Relaxed crystal structures

LaPtGe3 (I4mm), relaxed in PBE:
{"group": "I4mm", "cell": {"a": 4.56, "c": 9.972}, "sites": [["La", "2a", 0, 0, 0], ["Pt", "2a", 0, 0, 0.6547], ["Ge", "2a", 0, 0, 0.4069], ["Ge", "4b", 0, 0.5, 0.7621]]}

ThIrGe3 (I4mm), relaxed in r2SCAN:
{"group": "I4mm", "cell": {"a": 4.445, "c": 9.892}, "sites": [["Th", "2a", 0, 0, 0], ["Ir", "2a", 0, 0, 0.6645], ["Ge", "2a", 0, 0, 0.421], ["Ge", "4b", 0, 0.5, 0.7673]]}

LaCrGe3 (P63/mmc), relaxed in r2SCAN:
{"group": "P6_3/mmc", "cell": {"a": 6.199, "c": 5.958}, "sites": [["La", "2d", "1/3", "2/3", 0.75], ["Cr", "2a", 0, 0, 0], ["Ge", "6h", 0.1957, 0.3914, 0.25]]}

IrGaGe3 (P3121), relaxed in r2SCAN:
{"group": "P3_121", "cell": {"a": 6.202, "c": 7.857}, "sites": [["Ir", "3b", 0.3223, 0, "5/6"], ["Ga", "3a", 0.0683, 0, "1/3"], ["Ge", "3a", 0.6132, 0, "1/3"], ["Ge", "6c", 0.2177, 0.472, 0.4489]]}

AcPdGe3 (I4mm), relaxed in r2SCAN:
{"group": "I4mm", "cell": {"a": 4.605, "c": 9.975}, "sites": [["Ac", "2a", 0, 0, 0], ["Pd", "2a", 0, 0, 0.6494], ["Ge", "2a", 0, 0, 0.3966], ["Ge", "4b", 0, 0.5, 0.7554]]}

GdCrGe3 (P63/mmc), relaxed in r2SCAN:
{"group": "P6_3/mmc", "cell": {"a": 6.092, "c": 5.8}, "sites": [["Gd", "2d", "1/3", "2/3", 0.75], ["Cr", "2a", 0, 0, 0], ["Ge", "6h", 0.1954, 0.3908, 0.25]]}

CmCrGe3 (P63/mmc), relaxed in r2SCAN:
{"group": "P6_3/mmc", "cell": {"a": 6.113, "c": 5.805}, "sites": [["Cm", "2d", "1/3", "2/3", 0.75], ["Cr", "2a", 0, 0, 0], ["Ge", "6h", 0.1953, 0.3906, 0.25]]}
